Relaxed structures from a DFT study of the reaction Al(CH3)3* → Al(CH3)2* + CH3* on Al-terminated θ-CuAl2(001) precovered with 8.2 Cl per nm²

They can include metastable forms and reference structures, such as a clean host or a free molecule. Learned potentials proposed many of the starting structures, and made any amorphous part.

A slab (Al64Cl12Cu24), relaxed in rev-vdW-DF2 with the first 48 atoms held:
100
Lattice="12.0884 0 0 0 12.0884 0 0 0 27.5" pbc="T T F"
Al 3.979 0.957 6
Al 10.023 0.957 6
Al 0.957 2.065 6
Al 7.001 2.065 6
Al 5.088 3.979 6
Al 11.132 3.979 6
Al 2.065 5.088 6
Al 8.11 5.088 6
Al 3.979 7.001 6
Al 10.023 7.001 6
Al 0.957 8.11 6
Al 7.001 8.11 6
Al 5.088 10.023 6
Al 11.132 10.023 6
Al 2.065 11.132 6
Al 8.11 11.132 6
Cu 0 0 7.218
Cu 6.044 0 7.218
Cu 3.022 3.022 7.218
Cu 9.066 3.022 7.218
Cu 0 6.044 7.218
Cu 6.044 6.044 7.218
Cu 3.022 9.066 7.218
Cu 9.066 9.066 7.218
Al 2.065 0.957 8.435
Al 8.11 0.957 8.435
Al 5.088 2.065 8.435
Al 11.132 2.065 8.435
Al 0.957 3.979 8.435
Al 7.001 3.979 8.435
Al 3.979 5.088 8.435
Al 10.023 5.088 8.435
Al 2.065 7.001 8.435
Al 8.11 7.001 8.435
Al 5.088 8.11 8.435
Al 11.132 8.11 8.435
Al 0.957 10.023 8.435
Al 7.001 10.023 8.435
Al 3.979 11.132 8.435
Al 10.023 11.132 8.435
Cu 0 0 9.653
Cu 6.044 0 9.653
Cu 3.022 3.022 9.653
Cu 9.066 3.022 9.653
Cu 0 6.044 9.653
Cu 6.044 6.044 9.653
Cu 3.022 9.066 9.653
Cu 9.066 9.066 9.653
Al 11.147 9.969 10.749
Al 7.034 2.083 10.839
Al 5.114 3.963 10.783
Al 11.112 3.971 10.832
Al 2.078 5.121 10.768
Al 3.949 7.011 10.76
Al 9.995 6.965 10.766
Al 6.957 8.152 10.774
Al 2.086 11.159 10.805
Al 4.005 0.969 10.897
Al 0.963 2.012 10.9
Al 8.097 5.079 10.881
Al 0.964 8.107 10.915
Al 5.063 10.1 10.891
Al 10.042 0.97 11.009
Al 8.141 11.129 10.955
Cu 6.048 6.099 12.04
Cu 3.023 3.015 12.066
Cu 0.004 6.079 12.109
Cu 8.956 8.949 12.139
Cu 6.125 0.105 12.158
Cu 9.051 3.069 12.186
Cu 2.945 9.134 12.164
Cu 0.044 12.017 12.159
Al 0.976 3.949 12.981
Al 3.922 5.169 12.995
Al 5.012 8.15 12.998
Al 10.32 10.746 13.192
Al 5.081 2.251 13.282
Al 6.951 4.132 13.275
Al 10.722 7.695 13.321
Al 4.126 11.22 13.313
Al 2.054 7.036 13.379
Al 7.807 1.353 13.542
Al 6.874 10.083 13.468
Al 2.322 1.175 13.612
Al 11.343 1.914 13.557
Al 10.507 4.538 13.597
Al 1.526 10.577 13.59
Al 7.524 7.349 13.669
Cl 11.34 9.323 14.821
Cl 9.248 11.888 14.812
Cl 10.26 6.297 15.095
Cl 7.195 5.424 15.17
Cl 5.386 10.814 15.22
Cl 0.757 1.368 15.323
Cl 3.93 1.933 15.259
Cl 10.28 3.11 15.411
Cl 1.685 6.947 15.505
Cl 7.816 8.706 15.475
Cl 7.156 1.96 15.56
Cl 2.07 10.434 15.694
